Relaxed point defects in NaCaLa4Pt6As6 (P-3m1)

Each is one defect in a periodic cell, named by the atoms that it adds and removes. Nearby atoms may have rearranged, and its site needn't be the most stable one. Unless it was free, the lattice is the bulk crystal's, which may come from another functional.

One La vacancy (As24Ca4La15Na4Pt24), relaxed in r2SCAN:
71
Lattice="-8.5991 0 0 12.8986 -7.447 0 -25.7973 14.8941 24.9828" pbc="T T T"
Na 2.229 -3.667 0.018
Na 6.467 -3.734 0.011
Na -4.308 -0.096 0.018
Na 0.094 -0.054 0.021
As 10.808 -6.24 1.797
Pt 4.35 -5.045 2.089
As 4.486 -2.59 2.126
Pt -2.054 -1.244 2.089
Pt 8.657 -4.998 2.226
As 0.035 -2.475 2.206
As -6.438 1.208 2.206
Pt 1.427 -0.823 3.446
La 2.275 -3.824 4.061
La -4.149 -0.058 4.061
La 6.462 -3.73 4.229
As 1.979 -1.142 5.884
Pt 4.14 -2.39 6.248
Pt -2.17 1.253 6.239
Pt -0.032 -2.465 6.262
As -2.208 -1.23 6.345
Pt -6.48 1.261 6.262
As -8.637 2.528 6.345
As -4.313 2.491 6.322
La -4.355 0.047 8.342
La -0.058 0.034 8.332
La -10.817 3.748 8.342
La -6.466 3.734 8.399
Pt 2.111 -1.219 10.397
As -2.19 1.265 10.417
As -8.641 4.989 10.412
As -6.495 1.26 10.462
Pt -8.639 2.507 10.458
Pt -4.342 2.507 10.459
As -12.937 4.995 10.462
Pt -15.09 6.229 10.458
Ca -4.321 0.015 12.48
Ca -0.036 0.021 12.484
Ca -10.772 3.735 12.48
Ca -6.482 3.743 12.493
Pt -6.464 1.251 14.501
Pt -2.165 1.251 14.5
Pt -12.914 4.973 14.501
Pt -8.615 4.974 14.498
As -10.764 6.215 14.546
As -8.615 2.492 14.564
As -4.314 2.491 14.565
As -15.064 6.216 14.564
La -10.755 3.73 16.606
La -6.458 3.729 16.607
La -17.207 7.45 16.606
La -12.906 7.452 16.605
As -12.896 4.965 18.688
As -8.6 4.966 18.687
As -19.347 8.687 18.688
As -15.048 8.688 18.691
Pt -15.047 6.205 18.759
Pt -10.748 6.206 18.764
Pt -21.496 9.929 18.759
Pt -17.197 9.929 18.763
La -17.178 7.446 20.898
La -12.897 7.447 20.886
La -23.636 11.155 20.898
La -19.332 11.162 20.888
As -15.03 6.196 22.816
As -21.48 9.919 22.816
As -10.737 6.199 22.864
As -17.184 9.922 22.889
Pt -21.482 12.403 22.938
Pt -19.33 8.678 22.965
Pt -15.036 8.681 22.985
Pt -25.779 12.402 22.965
